Relaxed structures: IrTa on amorphous HfSiO4

The learned potential PET-MAD made the oxide and the electrode by melting and quenching. DFT then relaxed the atoms toward forces of 0.1 eV/Å.

A periodic stack of oxide and electrode (Hf19Ir38O76Si19Ta37), relaxed in r2SCAN:
189
Lattice="10.5 0 0 0 10.5 0 0 0 26.9268" pbc="T T T"
O 6.437 1.953 0.074
O 10.111 3.313 0.112
O 1.104 1.079 0.397
O 7.342 7.662 0.48
O 2.21 9.227 0.454
Si 10.19 1.831 0.725
Hf 9.313 8.819 0.748
O 5.259 9.295 1.076
O 3.874 6.836 1.335
O 9.805 7.088 1.371
Hf 5.836 0.965 1.584
O 5.795 5.113 1.598
Si 6.575 8.54 1.617
O 3.688 0.904 1.772
O 3.201 4.247 1.76
O 7.58 9.841 1.815
Si 4.229 5.46 2.073
Hf 1.827 10.304 2.099
O 8.665 4.849 2.17
O 9.881 1.843 2.287
O 10.257 9.749 2.277
O 5.268 2.683 2.52
Hf 7.028 3.815 2.643
Si 9.677 6.035 2.576
Hf 3.348 2.59 2.839
O 7.353 1.668 2.907
O 6.567 7.731 3.002
O 0.626 5.719 3.204
O 2.615 8.967 3.236
Hf 8.887 0.497 3.454
O 1.764 1.232 3.595
O 4.056 5.609 3.705
O 9.024 6.941 3.851
Si 7.648 7.74 4.236
O 6.69 4.553 4.341
O 7.985 9.276 4.622
O 3.621 2.296 4.812
Si 2.59 8.747 4.84
O 9.778 4.474 5.129
Hf 0.563 6.147 5.135
Si 2.431 1.24 5.152
Si 3.823 6.119 5.218
O 3.807 7.735 5.246
O 1.178 8.042 5.197
O 9.168 0.923 5.358
O 6.957 6.965 5.444
O 2.867 10.208 5.501
Si 6.535 5.419 5.7
O 2.406 5.61 5.932
O 4.984 5.46 6.132
O 1.385 1.78 6.208
Si 9.154 4.646 6.586
O 7.547 4.743 6.736
Ta 8.004 9.785 6.784
O 9.9 6.103 6.933
Hf 10.162 1.462 7.088
O 9.667 3.448 7.539
Ta 2.704 5.783 8.243
Ir 9.866 9.531 8.393
Ta 4.989 2.152 8.626
Ta 9.815 6.921 8.806
Ir 7.413 8.428 8.796
Ta 5.26 9.789 8.947
Ta 7.722 0.8 9.236
Ir 4.227 7.5 9.275
Ir 4.462 4.545 9.435
Ta 1.776 8.788 9.409
Ir 3.035 0.648 9.643
Ta 9.359 3.461 9.614
Ir 0.238 1.135 9.806
Ir 7.765 5.785 9.864
Ta 2.283 3.166 10.025
Ir 6.826 3.227 10.061
Ir 1.002 5.486 10.066
Ta 9.349 9.064 10.981
Ta 6.308 7.57 11.148
Ta 5.063 1.56 11.318
Ta 3.383 6.166 11.348
Ta 3.795 9.281 11.442
Ir 6.631 10.093 11.433
Ir 1.073 7.825 11.613
Ta 8.829 1.124 11.762
Ir 0.099 3.416 11.819
Ir 5.822 5.152 11.78
Ta 9.343 5.915 11.779
Ta 1.475 0.691 12.097
Ir 2.812 3.113 12.399
Ta 7.763 3.475 12.611
Ir 1.495 5.434 12.985
Ir 7.822 8.525 13.262
Ir 5.181 2.983 13.424
Ir 4.975 7.354 13.383
Ir 10.418 9.639 13.415
Ir 3.437 0.841 13.676
Ta 2.421 8.298 13.815
Ir 7.316 1.098 13.974
Ir 10.032 1.847 13.975
Ta 7.227 5.996 14.015
Ir 10.025 7.096 14.001
Ta 5.475 9.828 14.038
Ta 3.804 5.089 14.212
Ta 9.843 4.466 14.505
Ir 1.727 3.321 14.991
Ir 6.972 3.665 15.147
Ta 1.393 0.713 15.317
Ir 1.367 6.057 15.66
Ir 6.612 7.957 15.746
Ta 8.916 9.686 15.748
Ta 4.748 2.212 15.831
Ir 1.025 8.724 16.013
Ta 8.766 1.984 16.148
Ir 3.904 7.147 16.107
Ir 3.682 10.018 16.2
Ta 9.024 7.013 16.335
Ir 6.418 0.106 16.562
Ir 3.361 4.557 16.861
Ta 5.937 5.445 16.896
Ir 8.575 4.579 16.983
Ta 0.746 3.812 17.302
Ir 2.574 1.858 17.456
Ir 6.72 2.674 17.808
Ta 5.144 8.507 17.868
Ta 2.077 6.699 17.988
Ir 10.392 1.336 18.075
Ta 1.808 9.798 18.107
Ir 9.799 8.896 18.186
Ta 4.75 0.693 18.549
Ir 10.181 6.143 18.468
Ta 8.028 0.257 18.55
O 5.99 6.544 18.659
Ta 4.499 3.335 18.757
Ta 8.877 3.159 19.058
O 5.731 8.592 19.989
Si 6.309 7.059 20.167
Si 9.468 7.255 20.393
O 4.441 0.464 20.547
O 7.824 7.081 20.652
O 5.382 3.567 20.916
O 2.054 5.657 20.935
O 8.219 3.396 21.023
O 10.018 8.671 21.072
Hf 3.931 5.03 21.178
O 5.322 6.368 21.246
Hf 6.341 10.131 21.245
O 1.92 10.291 21.392
O 9.929 6.15 21.598
Si 3.241 0.663 21.66
Si 6.704 3.034 21.658
O 6.744 1.447 21.887
Si 0.796 5.415 21.917
O 2.901 2.189 22.08
O 0.516 3.782 22.141
O 9.877 1.095 22.223
Hf 0.277 9.803 22.442
Hf 9.204 2.761 22.809
O 7.22 9.126 22.762
O 4.1 10.466 22.913
O 3.551 4.524 23.138
O 7.074 3.575 23.182
O 1.282 5.89 23.423
Hf 1.977 3.174 23.64
O 9.616 8.264 23.651
Si 8.04 8.487 23.98
O 1.527 9.018 23.981
Si 3.944 0.592 24.395
O 2.434 1.306 24.534
O 8.181 1.739 24.547
O 10.268 3.456 24.469
O 10.376 0.403 24.637
O 5.055 1.7 24.62
O 7.526 7.089 24.618
Hf 0.621 7.239 24.763
Hf 3.647 5.426 24.946
Hf 6.514 2.87 25.159
O 8.05 9.616 25.249
Si 8.914 0.506 25.283
O 2.48 3.996 25.396
O 5.455 4.573 25.484
O 3.756 9.928 25.509
O 2.492 7.011 25.642
Hf 1.541 10.203 25.649
O 5.05 7.006 25.708
O 8.023 4.35 25.837
Si 9.692 4.259 25.79
O 10.17 5.784 25.785
Hf 6.782 6.106 26.098
O 0.061 8.747 26.199
Hf 3.807 8.157 26.825
O 9.111 0.773 26.898

A periodic stack of oxide and electrode (Hf19Ir38O76Si19Ta37), relaxed in r2SCAN:
189
Lattice="10.5 0 0 0 10.5 0 0 0 26.9062" pbc="T T T"
Hf 9.915 4.321 0.044
O 9.7 6.44 0.124
O 8.802 0.578 0.263
O 1.396 4.098 0.295
O 5.26 0.725 0.501
O 1.832 7.377 0.642
O 3.745 5.181 0.693
Hf 1.599 9.483 0.698
Hf 5.914 9.34 0.998
O 7.596 8.434 1.139
Si 2.689 4.041 1.233
O 3.419 2.562 1.314
O 9.927 2.611 1.478
Si 9.615 1.039 1.567
O 6.022 3.664 1.784
Hf 8.698 6.899 1.847
O 4.589 7.958 1.897
O 0.344 0.066 1.97
O 9.495 4.921 2.065
Hf 5.141 1.987 2.191
O 7.038 6.036 2.448
O 6.397 0.105 2.577
O 2.519 9.437 2.7
O 2.206 4.393 2.759
O 8.759 1.077 2.959
Si 6.458 4.656 3.017
Si 3.686 8.354 3.212
Hf 9.468 3.489 3.363
O 9.788 7.495 3.393
Si 7.588 0.155 3.709
O 7.6 3.757 3.77
Hf 1.359 0.279 3.886
O 1.05 2.281 3.859
O 5.152 4.975 3.939
O 4.926 2.007 4.092
O 2.991 7.171 4.063
O 8.034 9.167 4.099
Si 1.725 3.782 4.169
O 4.613 9.199 4.237
O 0.286 4.454 4.646
Si 9.444 8.505 4.611
O 0.022 9.716 4.715
O 7.371 1.024 4.996
O 2.746 0.277 5.221
O 2.981 3.851 5.173
Si 4.441 4.615 5.349
Si 3.916 9.749 5.623
Si 2.87 7.011 5.725
Hf 5.928 1.842 5.995
O 8.23 5.154 6.002
O 1.448 6.464 6.137
O 9.361 7.813 6.075
O 4.059 5.969 6.185
O 5.498 3.829 6.276
O 3.268 8.459 6.345
O 5.066 0.005 6.449
Hf 10.074 5.635 6.576
Ta 7.524 4.319 7.587
Ir 7.506 1.818 8.115
Ta 9.452 8.346 8.071
Ta 1.349 1.893 8.528
Ir 9.866 3.59 8.473
Ta 5.466 10.361 8.525
Ir 1.142 9.629 8.707
Ir 1.368 6.701 8.794
Ta 4.216 5.528 9.062
Ir 8.991 6.165 9.137
Ta 6.375 7.758 9.245
Ta 9.502 0.361 9.455
Ir 3.408 0.678 9.514
Ta 3.369 8.306 9.698
Ta 5.487 2.614 9.787
Ir 6.582 5.099 9.894
Ir 2.944 3.396 9.967
Ir 7.108 0.289 10.385
Ta 8.451 2.74 10.487
Ta 0.401 4.882 10.572
Ir 8.25 8.494 10.742
Ta 0.335 7.891 10.809
Ir 0.515 2.264 10.869
Ir 2.736 5.971 11.097
Ta 1.652 10.306 11.286
Ta 4.798 9.818 11.544
Ta 5.464 6.973 11.688
Ir 8.794 5.969 11.819
Ta 4.616 4.218 11.98
Ir 6.141 1.85 12.218
Ta 3.425 1.774 12.257
Ta 9.295 0.545 12.411
Ta 7.394 3.958 12.587
Ta 2.878 8.086 12.618
Ir 1.954 3.902 12.657
Ir 6.945 9.854 12.955
Ir 9.804 3.656 13.174
Ta 0.617 6.262 13.263
Ta 8.589 7.97 13.409
Ir 0.464 9.112 13.413
Ir 0.959 1.483 13.485
Ir 6.433 5.888 13.897
Ta 3.633 5.658 13.975
Ta 5.145 8.278 14.251
Ir 5.114 0.799 14.413
Ir 7.813 1.569 14.475
Ta 2.758 10.317 14.472
Ir 3.37 2.973 14.811
Ta 5.845 3.576 15.198
Ta 1.189 4.455 15.316
Ta 8.669 4.946 15.258
Ir 10.276 7.233 15.52
Ta 2.449 7.571 15.579
Ta 10.173 10.36 15.552
Ir 9.972 2.574 15.655
Ir 7.579 7.41 15.761
Ta 7.045 9.94 15.753
Ir 5.144 6.357 16.217
Ir 4.469 9.14 16.599
Ta 4.286 1.305 16.85
Ir 1.941 10.491 16.88
Ta 7.694 2.111 17.095
Ir 1.732 2.654 17.149
Ta 3.657 4.49 17.169
Ir 7.161 4.545 17.393
Ir 8.938 9.082 17.51
Ir 1.124 5.709 17.569
Ir 9.008 6.28 17.66
Ir 9.954 1.068 17.844
Ta 9.92 3.839 17.988
Ir 3.301 7.074 17.966
Ta 6.486 7.825 17.971
Ta 0.897 8.342 17.953
Ir 6.417 0.086 18.072
Ir 5.313 3.006 18.353
O 0.881 8.706 19.982
O 0.305 0.961 20.171
O 10.254 3.551 20.466
O 4.986 2.959 20.603
Si 0.388 10.005 20.85
O 10.07 6.255 21.013
Si 0.653 2.293 21.101
O 2.256 2.626 21.051
O 7.829 4.629 21.057
Si 9.414 4.801 21.262
Si 3.788 2.257 21.458
O 3.948 0.667 21.633
O 9.595 9.283 21.608
Hf 0.819 7.552 21.84
Hf 6.057 4.289 21.851
O 4.873 5.777 21.946
O 1.467 9.906 22.049
O 2.853 7.921 22.144
O 0.184 1.734 22.547
O 9.741 4.5 22.827
O 4.241 2.977 22.917
O 1.601 5.851 22.851
Hf 3.371 9.787 22.882
Hf 3.618 6.473 23.288
O 7.159 10.159 23.263
Hf 8.896 9.133 23.45
Si 0.618 4.757 23.614
O 1.518 3.464 23.675
O 6.644 4.409 23.739
O 0.01 7.854 23.744
O 4.897 8.109 23.794
O 7.638 7.654 24.128
O 2.341 0.07 24.342
O 4.837 0.435 24.349
Hf 0.993 1.643 24.386
Si 3.928 3.329 24.502
Si 6.406 0.182 24.561
O 9.615 0.169 24.59
O 3.965 4.93 24.614
Si 6.197 7.903 24.784
O 0.173 5.246 25.091
O 2.619 7.11 25.128
O 7.323 1.345 25.233
O 2.812 2.4 25.2
O 9.923 2.428 25.598
O 5.136 2.927 25.551
Hf 6.266 4.587 25.609
Si 8.877 1.174 25.654
Hf 0.599 7.21 25.721
O 6.368 9.349 25.66
O 5.719 6.755 25.881
Hf 3.692 0.798 26.106
O 7.943 4.232 26.437
O 0.168 8.985 26.388
O 1.819 0.718 26.744
O 3.686 9.24 26.783
Hf 3.627 7.02 26.876

A periodic stack of oxide and electrode (Hf19Ir38O76Si19Ta37), relaxed in r2SCAN:
189
Lattice="10.5 0 0 0 10.5 0 0 0 26.5779" pbc="T T T"
O 5.503 9.296 0.076
Hf 1.197 2.191 0.356
O 3.512 5.259 0.404
O 9.783 1.815 0.586
Hf 10.227 5.9 0.58
O 1.169 7.302 0.73
Si 2.081 8.632 0.771
O 8.005 9.433 0.881
O 5.653 6.896 1.31
Si 5.101 8.432 1.385
O 8.821 6.79 1.507
O 3.493 8.322 1.579
O 1.319 9.859 1.575
O 7.637 2.638 2.018
Hf 4.483 5.516 2.004
O 2.26 2.262 2.056
O 0.193 4.617 2.107
O 4.837 3.341 2.26
Hf 8.135 8.308 2.582
O 5.931 8.964 2.67
O 4.442 0.921 2.946
Si 3.603 2.278 2.874
Si 6.4 3.251 2.855
O 9.938 8.77 3.137
Si 0.595 9.861 3.058
O 6.5 4.856 3.172
O 10.438 0.811 3.389
O 3.332 6.032 3.496
Si 0.044 4.737 3.695
O 7.697 10.376 3.796
Hf 8.681 1.517 3.854
O 8.96 4.629 4.1
O 7.612 7.019 4.138
O 1.754 9.486 4.129
Hf 5.633 10.418 4.134
O 6.583 2.409 4.209
O 0.762 6.108 4.226
O 3.352 2.923 4.336
Si 7.566 5.461 4.366
O 0.769 3.526 4.538
Si 2.296 6.158 4.721
O 4.285 9.188 4.84
Si 2.765 9.094 5.3
Si 2.174 3.389 5.385
O 2.574 7.469 5.671
O 8.583 1.763 5.819
O 7 4.837 5.788
O 2.573 4.955 5.801
O 5.454 0.896 5.912
Hf 6.615 2.606 6.388
O 2.184 2.364 6.592
O 2.476 10.007 6.616
Hf 3.784 1.176 7.099
O 4.828 3.019 7.175
Ta 3.378 6.779 7.732
Ta 8.924 1.232 7.804
Ta 7.328 5.49 7.757
Ir 9.161 7.192 8.144
Ir 4.902 8.953 8.293
Ir 9.968 9.579 8.462
Ta 2.06 9.223 8.57
Ir 7.717 3.291 8.92
Ir 6.815 0.414 9.008
Ir 5.469 6.365 9.065
Ta 5.15 3.245 9.172
Ta 9.805 5.082 9.311
Ir 1.644 6.555 9.413
Ta 7.273 8.324 9.508
Ir 4.059 0.756 9.646
Ir 10.198 2.43 9.834
Ta 2.242 2.653 9.934
Ir 1.064 0.071 10.47
Ta 4.116 8.311 10.487
Ta 10.242 8.069 10.555
Ta 8.872 0.366 10.726
Ta 3.658 5.408 10.762
Ir 6.371 4.645 11.071
Ir 6.516 1.973 11.253
Ta 0.986 4.677 11.423
Ir 8.684 6.161 11.48
Ta 6.18 10.013 11.744
Ta 8.807 3.468 11.849
Ta 3.862 3.002 11.973
Ta 5.997 7.046 12.048
Ir 1.947 8.238 11.955
Ta 3.102 0.207 12.064
Ir 0.852 2.079 12.358
Ir 8.399 8.743 12.471
Ir 2.694 5.715 13.127
Ta 0.092 6.601 13.232
Ta 0.222 9.968 13.16
Ir 4.488 8.932 13.443
Ta 8.16 1.137 13.503
Ta 6.181 3.843 13.464
Ir 5.21 1.167 13.653
Ta 7.803 6.416 14.165
Ta 1.064 3.95 14.347
Ir 5.092 6.173 14.403
Ir 3.813 3.756 14.54
Ir 8.46 3.771 14.479
Ta 2.617 1.285 14.636
Ta 2.322 8.182 14.633
Ta 6.85 9.428 14.639
Ir 10.373 1.657 14.882
Ir 9.582 8.244 15.045
Ir 10.062 5.609 15.778
Ta 6.534 1.835 15.91
Ir 2.35 5.799 15.911
Ir 4.474 10.341 15.925
Ir 1.047 10.046 15.972
Ta 9.008 0.04 16.337
Ir 7.021 5.465 16.43
Ta 5.148 7.646 16.458
Ir 2.528 2.848 16.699
Ta 8.947 3.409 16.987
Ta 4.6 4.404 17.033
Ta 8.076 7.664 17.062
Ir 2.872 8.514 17.198
Ir 6.698 9.723 17.315
Ta 0.58 7.552 17.407
Ir 0.198 1.679 17.648
Ta 2.703 0.503 17.831
Ir 4.956 1.854 17.779
Ta 0.985 4.454 17.84
Ir 7.947 1.352 18.194
Ir 3.745 6.367 18.331
Ir 6.74 3.688 18.376
Ir 8.858 5.612 18.456
Ta 6.087 6.127 19.012
O 0.488 8.101 19.669
O 1.111 4.544 19.864
Si 0.85 6.369 19.875
O 5.949 9.684 20.209
O 8.654 9.297 20.336
O 3.159 10.467 20.271
O 9.771 6.096 20.415
O 6.179 4.769 20.838
O 6.968 7.181 20.751
Si 7.2 8.799 20.812
Si 10.193 9.004 20.795
O 1.968 2.222 20.949
Si 4.462 9.616 20.902
O 0.551 10.387 20.877
Hf 8.123 5.234 21.056
O 4.093 8.068 21.059
Si 1.928 0.654 21.178
O 1.643 6.424 21.433
Hf 1.596 4.043 21.721
O 3.469 4.683 21.793
O 8.631 3.571 22.108
O 10.114 8.256 22.236
Hf 5.217 4.031 22.423
O 4.636 10.293 22.368
O 8.198 0.845 22.495
Hf 3.556 6.814 22.484
O 7.032 9.032 22.462
O 6.03 2.29 22.722
O 0.043 2.005 22.844
O 2.159 0.519 22.862
Si 8.925 2.177 22.88
O 0.181 4.981 22.962
O 5.298 5.914 23.173
O 7.954 5.927 23.175
O 2.225 8.341 23.183
Hf 6.381 0.475 23.303
Hf 0.677 7.011 23.347
O 2.144 3.116 23.647
Hf 6.591 7.429 23.598
Si 1.368 1.706 23.736
O 4.71 8.197 23.927
O 2.441 5.983 24.068
Hf 9.155 4.781 24.244
Hf 3.38 9.655 24.199
O 8.643 2.701 24.441
O 4.626 3.677 24.5
O 4.627 0.864 24.672
O 10.129 6.408 25.035
O 7.256 0.143 25.144
O 1.206 1.125 25.198
Hf 2.819 4.459 25.302
O 7.309 8.002 25.286
Si 4.719 2.304 25.457
O 2.524 9.183 25.897
O 1.006 4.02 26.123
O 3.3 2.53 26.224
Si 7.091 9.378 26.152
O 6.099 2.447 26.277
O 8.701 4.483 26.266
Hf 8.126 2.576 26.481

A periodic stack of oxide and electrode (Hf19Ir38O76Si19Ta37), relaxed in r2SCAN:
189
Lattice="10.5 0 0 0 10.5 0 0 0 26.5599" pbc="T T T"
O 8.418 1.996 0.132
Si 10.016 1.859 0.297
O 3.12 10.182 0.448
O 0.002 0.312 0.492
Hf 4.303 1.659 0.522
O 5.917 2.813 0.622
O 9.528 6.713 0.627
Si 7.441 2.936 1.034
O 8.038 4.421 1.095
O 1.504 4.734 1.174
O 6.673 7.199 1.231
Hf 0.828 6.585 1.345
O 9.052 9.05 1.621
O 1.225 8.844 1.728
O 10.287 2.567 1.762
O 4.04 5.24 1.802
Si 10.378 9.903 1.847
O 2.894 2.107 1.875
O 3.971 8.252 1.938
Si 2.853 9.403 1.858
O 5.417 0.613 2.029
Hf 8.232 6.053 2.182
O 7.54 2.204 2.569
Hf 1.57 3.241 2.559
O 10.15 6.199 3.123
O 2.176 6.737 3.069
O 10.345 0.232 3.202
Si 6.219 1.314 3.21
Si 3.411 5.599 3.228
Hf 5.462 7.78 3.163
O 2.839 10.249 3.227
O 7.152 5.009 3.544
O 7.536 7.598 3.632
Hf 9.252 1.851 3.92
O 2.56 4.415 3.905
O 7.247 0.299 4.04
O 4.58 6.314 4.074
O 5.417 2.142 4.304
O 0.486 2.766 4.341
O 4.747 9.001 4.492
Hf 0.896 6.902 4.654
Si 3.32 9.743 4.719
O 8.385 3.313 5.036
Si 7.364 4.585 5.088
Si 8.221 7.593 5.12
O 9.803 8.074 5.079
O 1.978 8.784 5.138
O 9.154 0.442 5.571
Si 7.597 10.417 5.599
O 3.56 0.454 5.749
O 8.041 6.061 5.692
O 7.47 8.823 5.866
O 0.808 5.541 6.047
O 6.069 4.276 6.069
Hf 4.702 2.107 6.218
Hf 1.196 3.343 6.233
Hf 0.419 9.896 6.209
O 3.113 3.216 6.317
O 6.688 0.733 6.637
O 1.007 1.248 6.705
Ta 5.694 4.731 8.042
Ta 0.076 6.231 7.965
Ir 2.673 8.011 8.095
Ir 8.03 5.988 8.159
Ir 3.85 0.009 8.325
Ir 10.257 3.636 8.509
Ir 0.099 8.935 8.479
Ta 6.81 0.396 8.684
Ta 0.664 1.282 8.745
Ir 7.914 8.445 8.83
Ta 5.089 8.332 8.937
Ir 5.146 2.435 8.961
Ir 3.993 6.098 9.496
Ir 9.069 0.111 9.941
Ir 7.279 3.943 9.93
Ta 1.74 4.285 9.946
Ir 1.317 6.953 10.128
Ta 2.167 9.53 10.113
Ir 2.771 1.954 10.199
Ir 9.534 5.465 10.294
Ta 6.911 6.526 10.523
Ta 4.752 0.196 10.709
Ta 9.477 2.722 10.938
Ta 4.825 4.067 11.047
Ta 9.493 8.091 11.14
Ir 7.012 1.573 11.15
Ir 6.926 9.249 11.182
Ir 0.597 0.593 11.688
Ta 4.512 7.964 11.721
Ir 2.966 5.697 12.063
Ta 1.85 2.672 12.497
Ta 1.565 7.949 12.538
Ta 0.436 5.275 12.554
Ir 8.264 5.615 12.639
Ir 4.568 2.09 12.716
Ta 8.686 0.196 12.761
Ir 5.628 5.882 12.993
Ta 2.863 10.39 13.008
Ta 6.973 3.412 13.13
Ir 5.502 10.155 13.323
Ir 9.643 3.202 13.463
Ta 7.221 7.964 13.47
Ir 9.863 7.568 13.87
Ta 3.839 4.312 14.049
Ir 3.799 7.643 14.217
Ir 0.35 0.953 14.408
Ir 1.542 8.954 14.926
Ir 2.911 1.764 14.958
Ta 9.066 5.282 15.152
Ta 1.795 6.132 15.227
Ta 5.531 2.058 15.302
Ta 0.931 3.389 15.346
Ta 8.364 1.937 15.352
Ir 7.147 10.206 15.431
Ir 6.365 4.506 15.545
Ta 9.557 9.602 15.562
Ta 4.485 9.669 15.668
Ir 8.081 7.553 16.063
Ta 4.986 6.502 16.181
Ir 3.525 3.918 16.587
Ta 1.704 0.227 16.756
Ir 10.209 1.85 17.203
Ir 2.677 8.107 17.189
Ta 10.485 7.319 17.342
Ir 10.259 4.77 17.428
Ir 3.935 1.321 17.489
Ir 7.764 3.208 17.549
Ir 6.178 8.712 17.51
Ta 6.526 0.825 17.717
Ta 7.606 5.765 17.732
Ta 2.56 5.777 18.098
Ta 1.761 2.88 18.326
Ta 5.343 3.813 18.344
Ir 5.133 6.409 18.624
Ta 4.106 9.495 18.644
O 10.267 7.756 19.464
O 6.54 0.904 20.069
Si 1.222 6.841 20.146
O 8.121 9.274 20.078
O 1.944 2.806 20.224
O 4.931 3.087 20.165
Si 9.646 8.911 20.488
O 0.132 10.167 20.652
O 5.525 9.116 20.922
Si 6.932 10.014 20.876
Si 6.027 2.213 20.99
O 0.471 5.638 21.049
O 1.777 7.981 21.204
O 7.299 3.09 21.418
Hf 3.114 2.446 21.741
O 2.654 0.493 21.993
O 9.672 8.268 22.002
O 3.381 4.441 22.231
O 4.455 6.95 22.201
Hf 1.254 9.7 22.228
O 5.121 1.733 22.256
Si 5.446 8.216 22.32
O 7.337 10.468 22.356
O 6.939 7.696 22.581
Hf 0.339 4.665 22.676
Si 4.346 5.491 22.943
O 8.917 5.407 23.12
O 1.508 2.895 23.155
O 9.587 3.008 23.24
Hf 7.51 3.835 23.191
O 5.811 4.915 23.27
Hf 8.655 7.361 23.441
O 5.003 9.28 23.485
O 0.314 0.481 23.559
Si 0.264 2.035 23.883
O 0.887 6.103 23.9
Hf 6.409 0.563 24.047
O 2.292 8.458 24.145
O 7.06 2.363 24.329
O 3.463 5.945 24.342
Si 2.1 6.89 24.566
O 9.704 8.343 24.824
O 4.699 0.669 25.246
Hf 3.858 9.36 25.191
O 7.394 7.142 25.317
O 7.386 9.991 25.389
O 0.26 2.36 25.506
O 3.467 3.177 26.015
O 4.945 7.994 25.952
O 5.449 5.433 26.101
O 2.087 6.772 26.205
Si 6.081 6.87 26.253
Hf 8.499 8.629 26.272
Hf 3.542 5.003 26.458

A periodic stack of oxide and electrode (Hf19Ir38O76Si19Ta37), relaxed in r2SCAN:
189
Lattice="10.5 0 0 0 10.5 0 0 0 27.6431" pbc="T T T"
O 9.861 7.427 0.061
Hf 8.036 5.716 0.173
O 1.067 9.722 0.339
O 9.897 2.335 0.406
O 4.018 8.1 0.368
O 6.617 4.403 0.488
Si 5.353 3.463 0.802
O 3.934 4.369 0.945
O 9.087 10.155 1.363
Hf 0.599 6.423 1.544
O 2.697 6.342 1.681
O 7.214 6.949 1.652
Hf 7.531 8.914 1.825
Si 4.293 8.713 1.891
O 5.697 9.546 1.895
Si 1.403 9.674 1.932
O 9.401 5.419 2.016
Hf 9.579 1.483 2.105
O 5.48 2.714 2.208
O 1.373 4.271 2.207
Si 2.908 4.812 2.2
O 2.98 9.601 2.245
O 0.612 8.351 2.482
O 0.811 0.455 2.761
O 7.747 1.591 2.784
O 4.496 7.558 2.992
Si 6.636 2.626 3.375
O 7.3 4.112 3.508
O 8.517 8.162 3.529
O 3.619 4.657 3.617
Hf 7.635 6.073 3.585
O 0.94 6.312 3.642
O 10.217 2.482 3.778
Hf 0.034 4.485 3.899
Hf 10.312 7.72 4.482
O 5.985 2.073 4.736
O 9.259 5.869 4.757
Hf 0.982 1.177 4.879
O 6.357 6.617 4.905
Hf 4.576 7.356 4.944
O 1.508 4.044 5.127
O 4.239 9.312 5.142
O 2.872 1.398 5.207
Si 2.997 4.682 5.167
O 0.443 9.669 5.283
O 3.087 6.217 5.651
O 4.106 3.889 5.984
Hf 4.528 1.989 6.06
O 0.121 1.636 6.517
O 0.437 7.5 6.453
Si 3.982 9.405 6.729
Si 0.577 9.106 6.926
O 2.365 9.518 7.102
O 4.888 0.187 7.239
O 4.417 7.888 7.174
Ta 0.06 1.399 8.421
Ta 3.548 6.414 8.362
Ir 4.205 3.598 8.559
Ir 1.419 4.308 8.724
Ta 0.502 6.653 8.734
Ta 5.574 1.146 8.989
Ir 10.09 9.322 9.006
Ta 2.134 9.396 9.29
Ir 6.749 3.467 9.364
Ta 9.261 4.177 9.369
Ir 8.313 1.293 9.48
Ta 2.632 1.964 9.509
Ir 5.484 5.792 9.802
Ta 8.53 7.377 10.252
Ir 3.247 7.419 10.614
Ir 3.908 10.383 10.664
Ir 0.077 2.656 10.79
Ta 2.325 4.816 11.044
Ir 6.577 10.413 10.965
Ir 1.096 0.134 11.214
Ta 4.916 3.62 11.19
Ta 5.844 7.936 11.259
Ta 0.633 8.011 11.305
Ta 9.075 10.242 11.585
Ta 10.138 5.376 11.69
Ta 7.704 2.54 11.752
Ir 2.849 2.237 11.931
Ir 7.539 5.313 11.894
Ir 4.603 5.928 12.548
Ta 5.018 0.933 12.911
Ir 4.138 8.984 13.059
Ir 9.635 1.681 13.233
Ir 0.966 3.563 13.186
Ta 9.234 7.465 13.324
Ir 7.126 9.017 13.276
Ta 2.199 6.976 13.482
Ir 1.042 9.349 13.629
Ir 6.078 3.703 13.679
Ta 3.375 4.141 13.97
Ta 8.993 4.24 14.07
Ta 6.631 6.348 14.241
Ir 2.502 1.388 14.35
Ir 7.048 1.209 14.504
Ta 9.047 10.019 14.887
Ir 0.77 5.455 14.978
Ir 4.223 7.183 15.147
Ta 5.989 9.298 15.531
Ta 3.055 9.601 15.462
Ta 4.65 1.951 15.615
Ta 0.363 7.983 15.83
Ir 9.223 2.036 15.85
Ir 8.825 6.18 15.857
Ta 1.174 2.901 16.045
Ir 4.802 4.583 16.124
Ta 7.26 3.688 16.209
Ir 0.828 0.292 16.277
Ta 2.624 5.808 16.717
Ir 6.307 6.707 16.885
Ir 8.198 8.632 16.971
Ta 7.391 0.663 17.294
Ir 9.624 4.207 17.538
Ir 4.535 0.159 17.551
Ir 3.11 3.141 17.767
Ir 2.001 8.764 17.766
Ta 4.546 8.115 17.948
Ir 5.84 2.627 18.018
Ir 0.375 6.444 17.999
Ta 10.018 9.542 18.329
Ta 2.136 0.923 18.485
Ir 9.956 1.584 18.506
Ta 8.153 6.301 18.548
Ta 5.138 5.201 18.752
Ta 1.27 4.122 19.044
Ta 8.012 3.289 19.169
Ir 2.858 6.532 19.164
O 9.924 9.251 20.354
O 8.272 7.013 20.473
O 5.199 4.555 20.686
O 1.911 0.921 20.769
Hf 10.406 0.673 21.111
O 2.323 3.488 21.109
O 7.954 3.972 21.164
Hf 6.74 5.68 21.317
Si 9.122 8.167 21.272
Hf 3.389 5.192 21.445
Si 2.705 2.008 21.7
O 4.269 1.656 21.81
O 10.292 4.822 21.949
O 9.748 2.233 22.101
O 8.155 9.183 22.088
Si 9.173 3.7 22.245
O 10.179 7.454 22.217
O 2.009 6.281 22.342
Si 0.464 6.132 22.662
O 7.021 7.002 22.814
O 4.85 5.663 22.934
O 5.707 9.404 22.889
O 0.144 10.271 23.032
Si 7.072 8.556 23.133
Hf 5.297 0.755 23.215
O 2.16 1.881 23.244
O 6.944 1.737 23.377
O 8.408 3.942 23.669
O 3.203 4.08 23.93
O 0.238 5.945 24.237
Si 7.242 3.006 24.34
Si 4.619 4.86 24.314
Si 2.187 2.926 24.489
O 5.848 3.804 24.515
Si 0.507 10.052 24.56
O 7.592 8.799 24.668
O 0.684 3.296 24.869
O 2.101 9.997 24.88
O 4.662 0.807 25.089
O 10.422 8.64 25.357
O 10.21 0.552 25.7
O 7.892 2.541 25.736
O 4.365 5.539 25.759
O 5.285 8.6 25.789
O 2.834 2.455 25.904
Hf 0.377 6.68 25.974
Si 6.848 8.301 26.027
O 2.323 7.528 26.08
Hf 9.756 2.944 26.186
Hf 3.457 9.278 26.156
Si 4.071 1.562 26.422
O 7.175 6.76 26.396
O 9.461 4.918 26.608
Hf 9.758 9.595 27.103
O 5.136 2.472 27.203
O 3.595 0.341 27.345
Hf 3.348 6.277 27.279
O 7.637 9.117 27.259
O 1.419 5.614 27.364
